Relaxed surfaces of ZrTaN (P4/nmm)

Miller indices refer to the conventional cell with roughly a = 3.3 Å, c = 7.9 Å. A slab's termination, or an adsorbate's site, needn't be the most stable one. Unless it was free, the lattice is the bulk crystal's, which may come from another functional.

A (001) slab with H added as an adsorbate (1 H, 16 N, 16 Ta and 16 Zr atoms), relaxed in r2SCAN with the first 24 atoms held:
49
Lattice="6.6794 0 0 0 6.6794 0 0 0 28.3649" pbc="T T F"
N 0.835 0.835 6.219
N 4.175 0.835 6.219
N 0.835 4.175 6.219
N 4.175 4.175 6.219
Zr 2.505 2.505 6.425
Zr 5.844 2.505 6.425
Zr 2.505 5.844 6.425
Zr 5.844 5.844 6.425
Ta 0.835 0.835 8.372
Ta 4.175 0.835 8.372
Ta 0.835 4.175 8.372
Ta 4.175 4.175 8.372
Ta 2.505 2.505 9.724
Ta 5.844 2.505 9.724
Ta 2.505 5.844 9.724
Ta 5.844 5.844 9.724
Zr 0.835 0.835 11.798
Zr 4.175 0.835 11.798
N 2.505 2.505 11.842
N 5.844 2.505 11.842
Zr 0.835 4.175 11.798
Zr 4.175 4.175 11.798
N 2.505 5.844 11.842
N 5.844 5.844 11.842
N 0.835 0.835 14.029
N 4.173 0.835 14.029
Zr 2.504 2.504 14.044
N 0.835 4.173 14.029
N 4.173 4.173 14.028
Zr 5.845 2.504 14.06
Zr 2.504 5.845 14.06
Zr 5.844 5.844 14.062
Ta 0.854 0.854 16.141
Ta 4.155 0.855 16.14
Ta 0.855 4.155 16.14
Ta 4.155 4.155 16.14
Ta 5.845 2.505 17.492
Ta 2.505 5.845 17.492
Ta 5.844 5.844 17.456
Ta 2.505 2.505 17.551
Zr 0.789 0.789 19.411
Zr 4.221 0.789 19.411
Zr 0.789 4.221 19.411
Zr 4.222 4.222 19.411
N 5.844 5.844 19.645
N 5.847 2.506 19.662
N 2.506 5.847 19.662
N 2.505 2.505 19.823
H 2.504 2.504 20.846

A (001) slab with H added as an adsorbate (1 H, 16 N, 16 Ta and 16 Zr atoms), relaxed in r2SCAN with the first 24 atoms held:
49
Lattice="6.6794 0 0 0 6.6794 0 0 0 28.3649" pbc="T T F"
N 0.835 0.835 6.219
N 4.175 0.835 6.219
N 0.835 4.175 6.219
N 4.175 4.175 6.219
Zr 2.505 2.505 6.425
Zr 5.844 2.505 6.425
Zr 2.505 5.844 6.425
Zr 5.844 5.844 6.425
Ta 0.835 0.835 8.372
Ta 4.175 0.835 8.372
Ta 0.835 4.175 8.372
Ta 4.175 4.175 8.372
Ta 2.505 2.505 9.724
Ta 5.844 2.505 9.724
Ta 2.505 5.844 9.724
Ta 5.844 5.844 9.724
Zr 0.835 0.835 11.798
Zr 4.175 0.835 11.798
N 2.505 2.505 11.842
N 5.844 2.505 11.842
Zr 0.835 4.175 11.798
Zr 4.175 4.175 11.798
N 2.505 5.844 11.842
N 5.844 5.844 11.842
N 0.835 0.835 13.997
N 4.175 0.835 14.021
N 0.835 4.175 14.021
N 4.175 4.175 14.031
Zr 2.506 2.506 14.071
Zr 5.844 2.506 14.071
Zr 2.506 5.844 14.071
Zr 5.844 5.844 14.071
Ta 0.835 0.835 16.117
Ta 4.175 0.835 16.148
Ta 0.835 4.175 16.148
Ta 4.175 4.175 16.158
Ta 2.496 2.496 17.486
Ta 5.853 2.496 17.486
Ta 2.496 5.853 17.486
Ta 5.853 5.853 17.486
Zr 4.175 0.835 19.451
Zr 0.835 4.175 19.451
Zr 4.175 4.175 19.455
N 2.512 2.512 19.612
N 5.837 2.512 19.612
N 2.512 5.837 19.612
N 5.837 5.837 19.612
Zr 0.835 0.835 19.725
H 0.835 0.835 21.627

A (001) slab with N added as an adsorbate (17 N, 16 Ta and 16 Zr atoms), relaxed in r2SCAN with the first 24 atoms held:
49
Lattice="6.6794 0 0 0 6.6794 0 0 0 28.3649" pbc="T T F"
N 0.835 0.835 6.219
N 4.175 0.835 6.219
N 0.835 4.175 6.219
N 4.175 4.175 6.219
Zr 2.505 2.505 6.425
Zr 5.844 2.505 6.425
Zr 2.505 5.844 6.425
Zr 5.844 5.844 6.425
Ta 0.835 0.835 8.372
Ta 4.175 0.835 8.372
Ta 0.835 4.175 8.372
Ta 4.175 4.175 8.372
Ta 2.505 2.505 9.724
Ta 5.844 2.505 9.724
Ta 2.505 5.844 9.724
Ta 5.844 5.844 9.724
Zr 0.835 0.835 11.798
Zr 4.175 0.835 11.798
N 2.505 2.505 11.842
N 5.844 2.505 11.842
Zr 0.835 4.175 11.798
Zr 4.175 4.175 11.798
N 2.505 5.844 11.842
N 5.844 5.844 11.842
N 0.836 0.836 14.012
N 4.174 0.836 14.012
N 0.83 4.175 14.022
N 4.18 4.175 14.022
Zr 2.505 2.5 14.07
Zr 5.844 2.505 14.071
Zr 2.505 5.846 14.072
Zr 5.844 5.852 14.067
Ta 0.825 0.844 16.14
Ta 4.185 0.844 16.14
Ta 0.841 4.167 16.14
Ta 4.169 4.167 16.14
Ta 2.505 2.477 17.494
Ta 5.844 2.519 17.482
Ta 5.844 5.83 17.483
Ta 2.505 5.852 17.485
Zr 0.819 4.233 19.429
Zr 4.191 4.233 19.429
Zr 0.844 0.825 19.552
Zr 4.166 0.825 19.552
N 5.844 2.475 19.623
N 2.505 2.593 19.622
N 2.505 5.669 19.597
N 5.844 5.863 19.653
N 2.505 1.604 20.651

A (001) slab with N added as an adsorbate (17 N, 16 Ta and 16 Zr atoms), relaxed in r2SCAN with the first 24 atoms held:
49
Lattice="6.6794 0 0 0 6.6794 0 0 0 28.3649" pbc="T T F"
N 0.835 0.835 6.219
N 4.175 0.835 6.219
N 0.835 4.175 6.219
N 4.175 4.175 6.219
Zr 2.505 2.505 6.425
Zr 5.844 2.505 6.425
Zr 2.505 5.844 6.425
Zr 5.844 5.844 6.425
Ta 0.835 0.835 8.372
Ta 4.175 0.835 8.372
Ta 0.835 4.175 8.372
Ta 4.175 4.175 8.372
Ta 2.505 2.505 9.724
Ta 5.844 2.505 9.724
Ta 2.505 5.844 9.724
Ta 5.844 5.844 9.724
Zr 0.835 0.835 11.798
Zr 4.175 0.835 11.798
N 2.505 2.505 11.842
N 5.844 2.505 11.842
Zr 0.835 4.175 11.798
Zr 4.175 4.175 11.798
N 2.505 5.844 11.842
N 5.844 5.844 11.842
N 0.836 0.836 14.013
N 4.177 0.831 14.019
N 0.831 4.177 14.019
N 4.182 4.182 14.022
Zr 5.852 5.852 14.049
Zr 2.502 2.502 14.078
Zr 5.844 2.506 14.068
Zr 2.506 5.844 14.068
Ta 0.835 0.835 16.135
Ta 4.179 0.832 16.136
Ta 0.832 4.179 16.136
Ta 4.182 4.182 16.132
Ta 2.502 2.502 17.505
Ta 5.838 2.507 17.5
Ta 2.507 5.838 17.5
Ta 5.847 5.847 17.499
Zr 4.223 4.223 19.429
Zr 4.203 0.779 19.516
N 2.483 2.483 19.481
Zr 0.779 4.203 19.516
Zr 0.797 0.797 19.577
N 5.766 2.486 19.662
N 2.486 5.766 19.662
N 5.86 5.86 19.69
N 2.145 2.145 20.721

A (001) slab with O added as an adsorbate (16 N, 1 O, 16 Ta and 16 Zr atoms), relaxed in r2SCAN with the first 24 atoms held:
49
Lattice="6.6794 0 0 0 6.6794 0 0 0 28.3649" pbc="T T F"
N 0.835 0.835 6.219
N 4.175 0.835 6.219
N 0.835 4.175 6.219
N 4.175 4.175 6.219
Zr 2.505 2.505 6.425
Zr 5.844 2.505 6.425
Zr 2.505 5.844 6.425
Zr 5.844 5.844 6.425
Ta 0.835 0.835 8.372
Ta 4.175 0.835 8.372
Ta 0.835 4.175 8.372
Ta 4.175 4.175 8.372
Ta 2.505 2.505 9.724
Ta 5.844 2.505 9.724
Ta 2.505 5.844 9.724
Ta 5.844 5.844 9.724
Zr 0.835 0.835 11.798
Zr 4.175 0.835 11.798
N 2.505 2.505 11.842
N 5.844 2.505 11.842
Zr 0.835 4.175 11.798
Zr 4.175 4.175 11.798
N 2.505 5.844 11.842
N 5.844 5.844 11.842
N 0.835 0.834 13.996
N 4.175 0.839 14.034
N 0.835 4.175 13.996
N 4.175 4.17 14.034
Zr 2.508 2.505 14.065
Zr 5.841 2.505 14.065
Zr 2.512 5.844 14.077
Zr 5.837 5.844 14.077
Ta 0.835 0.886 16.111
Ta 0.835 4.124 16.111
Ta 4.175 0.842 16.167
Ta 4.175 4.168 16.167
Ta 2.491 2.505 17.538
Ta 5.859 2.505 17.538
Ta 2.439 5.844 17.463
Ta 5.91 5.844 17.463
Zr 4.175 0.815 19.429
Zr 4.175 4.194 19.429
N 2.765 5.844 19.463
N 5.584 5.844 19.463
N 2.437 2.505 19.667
N 5.912 2.505 19.667
Zr 0.835 0.739 19.764
Zr 0.835 4.271 19.764
O 0.835 5.844 21.032

A (001) slab with O added as an adsorbate (16 N, 1 O, 16 Ta and 16 Zr atoms), relaxed in r2SCAN with the first 24 atoms held:
49
Lattice="6.6794 0 0 0 6.6794 0 0 0 28.3649" pbc="T T F"
N 0.835 0.835 6.219
N 4.175 0.835 6.219
N 0.835 4.175 6.219
N 4.175 4.175 6.219
Zr 2.505 2.505 6.425
Zr 5.844 2.505 6.425
Zr 2.505 5.844 6.425
Zr 5.844 5.844 6.425
Ta 0.835 0.835 8.372
Ta 4.175 0.835 8.372
Ta 0.835 4.175 8.372
Ta 4.175 4.175 8.372
Ta 2.505 2.505 9.724
Ta 5.844 2.505 9.724
Ta 2.505 5.844 9.724
Ta 5.844 5.844 9.724
Zr 0.835 0.835 11.798
Zr 4.175 0.835 11.798
N 2.505 2.505 11.842
N 5.844 2.505 11.842
Zr 0.835 4.175 11.798
Zr 4.175 4.175 11.798
N 2.505 5.844 11.842
N 5.844 5.844 11.842
N 0.836 0.836 13.968
N 4.175 0.835 14.026
N 0.835 4.175 14.026
Zr 2.515 2.515 14.07
Zr 5.835 2.515 14.07
N 4.175 4.175 14.051
Zr 2.515 5.835 14.07
Zr 5.835 5.835 14.07
Ta 0.835 0.835 16.046
Ta 4.175 0.835 16.163
Ta 0.835 4.175 16.163
Ta 4.175 4.175 16.189
Ta 2.469 2.469 17.505
Ta 5.881 2.468 17.506
Ta 2.468 5.881 17.506
Ta 5.881 5.881 17.506
Zr 4.174 0.835 19.455
Zr 0.835 4.174 19.455
Zr 4.175 4.175 19.486
N 2.543 2.543 19.598
N 5.806 2.543 19.599
N 2.543 5.806 19.599
N 5.806 5.806 19.6
Zr 0.834 0.834 20.086
O 0.838 0.838 21.846

A (321) slab (24 N, 24 Ta and 24 Zr atoms), relaxed in r2SCAN:
72
Lattice="9.1008 0 0 2.9729 10.3656 0 0 0 25.8426" pbc="T T F"
Zr 6.332 7.598 7.739
Ta 9.207 6.977 7.772
N 4.537 6.483 7.945
Ta 2.662 5.728 8.006
N 7.565 5.791 8.036
Zr 5.697 4.65 8.447
Ta 2.711 3.006 8.579
Zr 8.802 3.914 8.616
N 6.922 2.716 8.728
Ta 5.138 1.661 8.831
N 0.965 1.945 8.912
Zr 8.158 0.84 9.292
Ta 8.192 9.318 9.409
Zr 2.166 0.039 9.474
N 3.29 9.284 9.688
Ta 10.652 8.155 9.78
N 6.328 8.361 9.806
Zr 4.421 7.247 10.108
Zr 7.634 6.411 10.343
Ta 10.612 5.511 10.449
N 5.702 5.25 10.566
Ta 3.846 4.184 10.771
N 8.767 4.371 10.759
Zr 6.848 3.225 11.077
Zr 1.02 2.514 11.221
N 8.179 1.341 11.439
Ta 4.019 1.567 11.351
Ta 6.315 0.217 11.648
N 2.155 0.468 11.628
Zr 3.184 9.711 11.987
Zr 6.428 8.9 12.083
N 4.507 7.784 12.349
Ta 9.43 7.986 12.285
Ta 2.679 6.688 12.601
N 7.572 6.904 12.581
Zr 5.65 5.747 12.862
Zr 8.875 4.992 12.98
Ta 2.745 4.051 13.242
N 6.953 3.834 13.262
N 0.917 2.955 13.494
Ta 5.095 2.753 13.558
Zr 8.097 1.838 13.759
Zr 2.24 1.027 13.856
Ta 5.237 0.156 14.194
N 3.269 10.271 14.214
N 6.346 9.398 14.403
Ta 10.505 9.172 14.491
Zr 4.404 8.225 14.622
Zr 7.677 7.513 14.765
N 5.758 6.368 15.083
Ta 10.678 6.555 15.071
N 8.823 5.488 15.276
Ta 3.913 5.227 15.393
Zr 6.89 4.328 15.5
Zr 1.003 3.492 15.734
N 8.197 2.378 16.037
Ta 3.873 2.584 16.063
N 2.134 1.455 16.155
Zr 0.286 0.334 16.369
Ta 6.333 1.421 16.434
Zr 6.367 9.898 16.551
N 4.459 8.793 16.93
Ta 9.387 9.078 17.011
N 7.602 8.022 17.114
Zr 5.723 6.824 17.227
Ta 2.713 7.732 17.264
Zr 8.828 6.089 17.396
N 6.96 4.947 17.807
Ta 2.762 5.01 17.837
N 9.988 4.256 17.898
Zr 8.193 3.141 18.104
Ta 5.317 3.761 18.07

A (211) slab (16 N, 16 Ta and 16 Zr atoms), relaxed in r2SCAN:
48
Lattice="7.4678 0 0 -2.9871 7.9213 0 0 0 26.4238" pbc="T T F"
Zr 3.448 1.884 7.765
Ta 5.364 4.103 7.838
N 0.522 7.707 8.11
N 5.583 2.137 8.311
Ta 0.262 5.706 8.259
Zr 2.623 7.887 8.856
Zr 0.263 2.325 9.106
Ta 2.645 4.478 9.159
N 0.331 0.171 9.476
N 2.564 2.411 9.708
Ta 4.884 6.01 9.706
Zr 2.553 0.207 10.153
Zr 4.815 2.624 10.505
Ta -0.397 4.796 10.735
N 4.852 0.394 10.888
N -0.377 2.664 11.193
Ta 1.861 6.182 11.21
Zr 7.092 0.465 11.688
Zr 1.878 2.904 11.87
Ta 4.109 5.093 12.213
N 1.857 0.701 12.326
N 4.101 2.969 12.655
Ta -1.116 6.522 12.732
Zr 4.111 0.739 13.096
Zr -1.124 3.203 13.328
Ta 1.116 5.342 13.692
N 6.354 0.974 13.769
N 1.13 3.241 14.097
Ta 3.359 6.771 14.211
Zr 1.109 1.038 14.554
Zr 3.362 3.477 14.736
N 3.365 1.279 15.231
Ta -1.861 5.682 15.214
N 5.603 3.548 15.536
Ta 0.397 7.068 15.689
Zr 5.64 1.319 15.919
Zr 0.434 3.735 16.271
N 0.423 1.531 16.716
Ta 2.584 5.854 16.718
N 2.656 3.771 16.948
Zr 2.725 1.618 17.317
Ta -2.645 7.386 17.265
Zr 4.845 3.977 17.567
N 4.872 1.805 18.112
Ta -0.262 6.158 18.165
N -0.522 4.157 18.314
Ta 2.104 7.761 18.586
Zr -0.46 2.058 18.659

A (111) slab (10 N, 10 Ta and 10 Zr atoms), relaxed in r2SCAN:
30
Lattice="4.7231 0 0 2.3615 8.1298 0 0 0 25.9017" pbc="T T F"
Ta 4.723 4.069 7.797
N 4.723 6.022 8.13
Zr 2.362 6.032 8.302
N 2.362 8.074 8.82
Zr 4.723 8.082 8.929
Ta 4.723 1.874 9.411
Ta 2.362 3.387 9.461
Zr 4.723 5.24 10.424
N 2.362 5.356 10.426
N 4.723 7.44 11.05
Zr 2.362 7.519 11.125
Ta 2.362 1.415 11.576
Ta 4.723 2.629 12.023
Zr 2.362 4.591 12.599
N 4.723 4.713 12.637
N 2.362 6.745 13.265
Zr 4.723 6.867 13.303
Ta 4.723 0.699 13.878
Ta 2.362 1.913 14.325
Zr 4.723 3.939 14.777
N 2.362 4.017 14.852
N 4.723 6.101 15.476
Zr 2.362 6.218 15.477
Ta 4.723 8.071 16.441
Ta 4.723 1.454 16.49
Zr 2.362 3.376 16.973
N 4.723 3.384 17.082
Zr 4.723 5.426 17.599
N 2.362 5.435 17.772
Ta 2.362 7.389 18.105

A (312) slab (22 N, 22 Ta and 22 Zr atoms), relaxed in r2SCAN:
66
Lattice="9.1008 0 0 4.1985 9.3544 0 0 0 26.7991" pbc="T T F"
Zr 7.502 8.023 7.786
Ta 10.387 7.514 8.045
N 5.722 7.016 8.318
Ta 3.853 6.282 8.547
N 8.781 6.398 8.605
Zr 2.171 1.666 8.735
Ta 5.091 0.821 8.838
N 0.401 0.739 9.325
Zr 6.917 5.401 9.313
N 7.525 9.325 9.608
Ta 11.85 9.299 9.556
Zr 10.031 4.811 9.675
Ta 3.983 3.84 9.874
N 8.173 3.744 10.216
Zr 5.628 8.311 10.208
Ta 6.388 2.673 10.539
N 2.162 2.942 10.538
Zr 8.851 7.67 10.639
Ta 11.851 6.874 10.945
Zr 9.349 1.994 11.183
N 6.921 6.576 11.181
Zr 3.441 1.183 11.577
N 10.02 5.855 11.612
Ta 5.044 5.623 11.667
Ta 6.444 0.414 12.01
N 1.51 0.209 12.197
Zr 8.078 4.836 12.281
Zr 2.235 4.145 12.553
N 8.779 8.786 12.63
Ta 3.893 8.615 12.726
Ta 5.221 3.318 13.016
N 9.395 3.143 13.195
Zr 6.855 7.752 13.261
Zr 10.121 7.107 13.538
N 3.383 2.361 13.604
Ta 7.556 2.186 13.783
Ta 3.982 6.243 14.073
Zr 1.442 1.359 14.246
N 8.197 6.073 14.169
Zr 4.699 0.668 14.518
N 11.267 5.295 14.602
Ta 6.334 5.09 14.789
Ta 11.932 9.235 15.132
Zr 9.336 4.321 15.222
N 6.956 9.004 15.187
Zr 3.429 3.51 15.616
N 10.055 8.282 15.618
Ta 5.125 7.984 15.854
Zr 8.125 7.188 16.16
N 1.515 2.562 16.262
Ta 6.389 2.831 16.26
N 4.604 1.76 16.583
Zr 11.348 6.547 16.591
Ta 8.794 1.664 16.925
Zr 2.747 0.692 17.124
N 9.451 5.533 17.191
Ta 5.126 5.559 17.243
Zr 5.86 0.103 17.486
N 3.275 4.765 17.474
Ta 7.687 4.683 17.961
Zr 10.606 3.838 18.064
N 8.195 8.46 18.194
Ta 4.022 8.576 18.252
N 11.254 7.842 18.482
Ta 6.589 7.344 18.754
Zr 9.474 6.835 19.013

A (210) slab (28 N, 28 Ta and 28 Zr atoms), relaxed in r2SCAN:
84
Lattice="7.7792 0 0 0 14.9356 0 0 0 25.4549" pbc="T T F"
Ta 3.083 0.464 7.525
N 1.131 0.16 7.667
Zr 6.74 0.175 7.756
Ta 4.535 13.115 8.216
Ta 4.68 5.741 8.278
N 6.672 13.033 8.29
N 6.643 5.425 8.407
Zr 1.047 5.451 8.488
Zr 1.136 13.031 8.472
Ta 3.239 3.373 8.861
Ta 3.189 10.836 8.946
N 1.104 10.81 9.025
N 1.099 3.409 9.062
Zr 6.657 10.912 9.143
Zr 6.633 3.367 9.178
Ta 4.627 8.536 9.584
Ta 4.549 1.115 9.695
N 6.711 1.113 9.756
Zr 1.18 1.197 9.753
N 6.68 8.677 9.822
Zr 1.093 8.712 9.88
N 1.075 6.391 10.459
Ta 3.214 6.365 10.456
Zr 6.613 6.408 10.493
N 1.084 13.815 10.541
Ta 3.228 13.825 10.475
Zr 6.624 13.826 10.552
Ta 4.526 4.127 11.189
N 6.698 4.111 11.247
Ta 4.534 11.583 11.222
Zr 1.176 4.105 11.32
Zr 1.186 11.567 11.318
N 6.701 11.561 11.256
Ta 3.273 9.326 11.922
Zr 6.612 1.833 11.978
N 1.086 1.856 11.97
Ta 3.241 1.874 11.956
N 1.07 9.327 11.971
Zr 6.576 9.362 12.04
Zr 1.16 7.094 12.727
Ta 4.548 7.094 12.727
N 6.69 7.094 12.727
Zr 1.192 14.562 12.727
Ta 4.543 14.562 12.727
N 6.705 14.562 12.727
Zr 6.576 4.827 13.415
N 1.07 4.862 13.484
Ta 3.273 4.862 13.533
N 1.086 12.333 13.485
Ta 3.241 12.314 13.499
Zr 6.612 12.356 13.476
Zr 1.186 2.622 14.137
Zr 1.176 10.084 14.135
Ta 4.534 2.605 14.232
N 6.701 2.627 14.199
N 6.698 10.077 14.208
Ta 4.526 10.061 14.266
N 1.084 0.374 14.914
Zr 6.624 0.363 14.903
Ta 3.228 0.364 14.98
N 1.075 7.798 14.996
Ta 3.214 7.824 14.999
Zr 6.613 7.78 14.962
Zr 1.093 5.477 15.575
N 6.68 5.512 15.633
Zr 1.18 12.991 15.702
N 6.711 13.076 15.699
Ta 4.549 13.074 15.76
Ta 4.627 5.653 15.871
Zr 6.657 3.277 16.312
Zr 6.633 10.822 16.277
N 1.104 3.379 16.43
N 1.099 10.78 16.393
Ta 3.189 3.353 16.509
Ta 3.239 10.816 16.594
Zr 1.136 1.158 16.983
Zr 1.047 8.738 16.967
N 6.643 8.764 17.048
Ta 4.535 1.074 17.239
N 6.672 1.156 17.165
Ta 4.68 8.448 17.177
Zr 6.74 14.014 17.699
N 1.131 14.029 17.788
Ta 3.083 13.725 17.93

A (212) slab (16 N, 16 Ta and 16 Zr atoms), relaxed in r2SCAN:
48
Lattice="7.4678 0 0 1.4936 8.333 0 0 0 26.0652" pbc="T T F"
N 8.073 8.299 7.854
Ta 5.275 4.922 8.035
Ta 7.709 6.445 8.214
Zr 3.263 2.793 8.333
Zr 1.085 0.322 8.401
N 5.514 3.115 8.847
N 3.359 0.777 9
Ta 2.666 5.551 9.352
Zr 5.608 0.979 9.516
Zr 7.751 3.368 9.52
Ta 4.938 7.111 9.599
N 2.577 3.591 10.231
N 0.353 1.258 10.291
Ta 7.087 6.072 10.821
Zr 4.83 3.901 10.943
Zr 2.586 1.487 11.062
Ta 1.856 7.568 11.062
N 7.09 4.062 11.594
N 4.853 1.801 11.681
Zr 1.866 4.414 12.242
Ta 4.111 6.629 12.216
Zr 7.088 1.991 12.41
Ta 6.355 8.158 12.419
N 4.114 4.63 12.998
N 1.861 2.33 13.067
Ta 8.58 7.135 13.646
Zr 6.354 4.969 13.655
Ta 1.863 0.331 13.849
Zr 4.109 2.546 13.823
N 1.121 5.159 14.385
N 6.352 2.898 14.471
Zr 3.388 5.473 15.004
Ta 5.612 7.725 15.003
Zr 1.144 3.059 15.122
Ta 6.355 0.888 15.244
N 3.397 3.369 15.834
N 5.621 5.702 15.774
Zr 5.691 3.593 16.545
Zr 7.834 5.981 16.549
Ta 2.53 8.182 16.467
Ta 3.309 1.409 16.713
N 2.615 6.183 17.065
N 7.928 3.845 17.218
Zr 2.711 4.167 17.733
Zr 4.889 6.638 17.665
Ta 5.733 0.515 17.851
Ta 0.699 2.038 18.03
N 6.863 6.994 18.211

A (310) slab (20 N, 20 Ta and 20 Zr atoms), relaxed in r2SCAN:
60
Lattice="7.7792 0 0 0 10.5611 0 0 0 24.505" pbc="T T F"
Ta 3.098 4.597 7.502
Ta 4.681 9.878 7.502
N 1.137 4.886 7.684
N 6.642 10.166 7.684
Zr 6.734 4.842 7.76
Zr 1.045 10.122 7.76
Ta 3.232 1.578 8.413
Ta 4.547 6.858 8.413
N 1.097 1.501 8.613
N 6.682 6.781 8.613
Zr 6.634 1.529 8.735
Zr 1.145 6.81 8.735
Zr 1.185 3.605 9.626
Ta 4.551 3.681 9.566
N 6.714 3.692 9.63
Zr 6.594 8.885 9.626
N 1.065 8.973 9.63
Ta 3.228 8.962 9.566
Ta 4.534 0.509 10.617
Ta 3.245 5.79 10.617
Zr 1.166 0.512 10.744
N 6.693 0.52 10.695
N 1.087 5.8 10.695
Zr 6.613 5.793 10.744
N 1.082 2.649 11.719
Ta 3.247 2.625 11.711
Zr 6.595 2.665 11.725
Zr 1.185 7.946 11.725
Ta 4.533 7.906 11.711
N 6.697 7.929 11.719
Zr 1.185 4.727 12.78
N 6.697 4.744 12.786
Ta 4.533 4.767 12.794
N 1.082 10.025 12.786
Ta 3.247 10.048 12.794
Zr 6.595 10.008 12.78
Zr 1.166 1.6 13.761
N 6.693 1.592 13.81
N 1.087 6.873 13.81
Zr 6.613 6.881 13.761
Ta 4.534 1.603 13.888
Ta 3.245 6.883 13.888
N 1.065 3.7 14.875
Ta 3.228 3.711 14.939
Zr 6.594 3.788 14.879
Ta 4.551 8.992 14.939
N 6.714 8.981 14.875
Zr 1.185 9.069 14.879
Zr 6.634 0.583 15.77
Zr 1.145 5.864 15.77
N 1.097 0.611 15.892
N 6.682 5.892 15.892
Ta 3.232 0.534 16.092
Ta 4.547 5.815 16.092
Zr 1.045 2.551 16.745
Zr 6.734 7.832 16.745
N 6.642 2.507 16.821
N 1.137 7.788 16.821
Ta 4.681 2.795 17.003
Ta 3.098 8.076 17.003

A (311) slab (20 N, 20 Ta and 20 Zr atoms), relaxed in r2SCAN:
60
Lattice="8.4658 0 0 3.9525 9.7936 0 0 0 25.7668" pbc="T T F"
Zr 9.25 6.011 7.785
Ta 4.516 4.359 8.048
N 2.785 5.312 8.018
Ta 7.828 8.569 8.236
N 9.759 8.009 8.607
Zr 7.839 3.178 8.766
Ta 3.181 1.509 8.981
N 1.346 2.355 9.049
Zr 3.348 7.196 9.059
Ta 6.501 5.959 9.163
N 8.461 5.098 9.635
Zr 6.383 0.128 9.716
Zr 2.087 4.279 9.961
N 3.904 9.177 9.997
Ta 5.888 8.469 10.112
Ta 5.138 3.009 10.273
N 7.122 2.221 10.612
Zr 9.02 7.114 10.696
Zr 0.698 1.365 10.955
N 2.676 6.341 10.978
Ta 4.659 5.515 11.191
Ta 3.808 0.156 11.327
Zr 7.747 4.277 11.666
N 9.78 9.145 11.685
N 9.801 3.426 12.003
Zr 3.397 8.287 12.098
Ta 3.287 2.649 12.264
Ta 6.476 7.06 12.436
Zr 6.384 1.412 12.675
N 8.452 6.26 12.769
N 8.48 0.573 12.998
Zr 10.548 5.421 13.092
Ta 5.943 9.566 13.331
Ta 5.179 4.185 13.503
Zr 9.022 8.339 13.669
N 7.131 3.407 13.764
Zr 9.185 2.556 14.1
N 11.104 7.482 14.082
Ta 4.658 6.677 14.44
Ta 3.807 1.318 14.576
N 5.79 0.492 14.789
Zr 7.768 5.468 14.812
Zr 11.865 9.513 15.071
N 9.809 4.612 15.155
Ta 3.328 3.824 15.494
Ta 6.531 8.158 15.655
Zr 6.379 2.554 15.806
N 8.514 7.45 15.77
N 8.471 1.736 16.132
Zr 10.549 6.706 16.051
Ta 1.965 0.874 16.603
N 7.12 4.478 16.717
Zr 9.071 9.431 16.708
Ta 5.285 5.325 16.786
Zr 9.093 3.656 17.001
N 11.125 8.617 17.16
Ta 4.59 8.058 17.531
N 5.681 1.522 17.749
Ta 3.949 2.474 17.719
Zr 7.681 0.822 17.981

A (101) slab (10 N, 10 Ta and 10 Zr atoms), relaxed in r2SCAN:
30
Lattice="3.3397 0 0 0 8.4658 0 0 0 29.6948" pbc="T T F"
Zr 2.505 5.217 7.746
Ta 0.835 2.715 8.125
N 2.505 7.117 8.609
Ta 2.505 0.655 9.034
N 0.835 4.535 9.119
Zr 0.835 6.574 10.007
Zr 2.505 3.811 10.594
Ta 0.835 1.249 11.182
N 2.505 5.868 11.508
N 0.835 3.169 12.111
Ta 2.505 7.836 12.285
Zr 0.835 5.22 13.032
Zr 2.505 2.461 13.619
Ta 0.835 8.383 14.348
N 2.505 4.509 14.523
N 0.835 1.882 15.172
Ta 2.505 6.475 15.347
Zr 0.835 3.93 16.076
Zr 2.505 1.172 16.663
Ta 0.835 7.021 17.41
N 2.505 3.223 17.584
N 0.835 0.523 18.186
Ta 2.505 5.143 18.512
Zr 0.835 2.581 19.101
Zr 2.505 8.284 19.688
N 2.505 1.856 20.576
Ta 0.835 5.737 20.661
N 0.835 7.741 21.086
Ta 2.505 3.677 21.57
Zr 0.835 1.175 21.949

A (311) slab (20 N, 20 Ta and 20 Zr atoms), relaxed in r2SCAN:
60
Lattice="8.4658 0 0 3.9525 9.7936 0 0 0 25.2813" pbc="T T F"
Ta 7.903 7.337 7.506
Zr 7.872 2.03 8.042
N 9.777 6.985 7.956
Ta 3.165 0.239 8.282
N 1.407 1.254 8.289
Zr 3.302 6.202 8.315
Ta 6.571 4.765 8.465
N 8.432 3.91 8.92
Zr 10.3 8.87 8.99
N 3.884 8.039 9.186
Zr 2.008 3.106 9.32
Ta 5.913 7.296 9.322
Ta 5.173 1.909 9.427
N 7.123 1.119 9.89
Zr 9.024 5.968 9.906
Zr 0.693 0.195 10.2
N 2.652 5.203 10.182
Ta 4.632 4.386 10.383
Ta 7.777 8.785 10.604
N 9.77 7.99 10.949
Zr 7.697 3.127 10.993
N 1.332 2.296 11.248
Zr 3.366 7.165 11.291
Ta 3.337 1.493 11.469
Ta 6.473 5.898 11.643
Zr 6.384 0.278 11.954
N 8.467 5.127 11.971
Zr 2.091 4.302 12.28
N 3.966 9.233 12.268
Ta 5.94 8.401 12.561
Ta 5.16 3.064 12.72
N 7.135 2.231 13.013
Zr 9.009 7.163 13.001
Zr 0.764 1.393 13.327
N 2.633 6.337 13.31
Ta 4.628 5.566 13.638
Ta 3.811 0.178 13.812
Zr 7.735 4.3 13.99
N 9.769 9.168 14.034
N 9.796 3.474 14.332
Zr 3.404 8.337 14.288
Ta 3.324 2.68 14.678
Ta 6.469 7.078 14.898
Zr 6.455 1.476 15.082
N 8.448 6.261 15.099
N 8.491 0.551 15.391
Zr 10.543 5.496 15.376
Ta 5.928 9.556 15.854
Ta 5.188 4.168 15.96
Zr 9.093 8.358 15.961
N 7.217 3.425 16.095
Zr 9.267 2.594 16.291
N 11.135 7.554 16.362
Ta 4.53 6.699 16.816
N 5.741 0.417 16.992
Ta 3.983 1.432 16.999
Zr 7.799 5.262 16.967
Zr 11.694 9.434 17.24
N 9.79 4.479 17.325
Ta 3.198 4.127 17.775
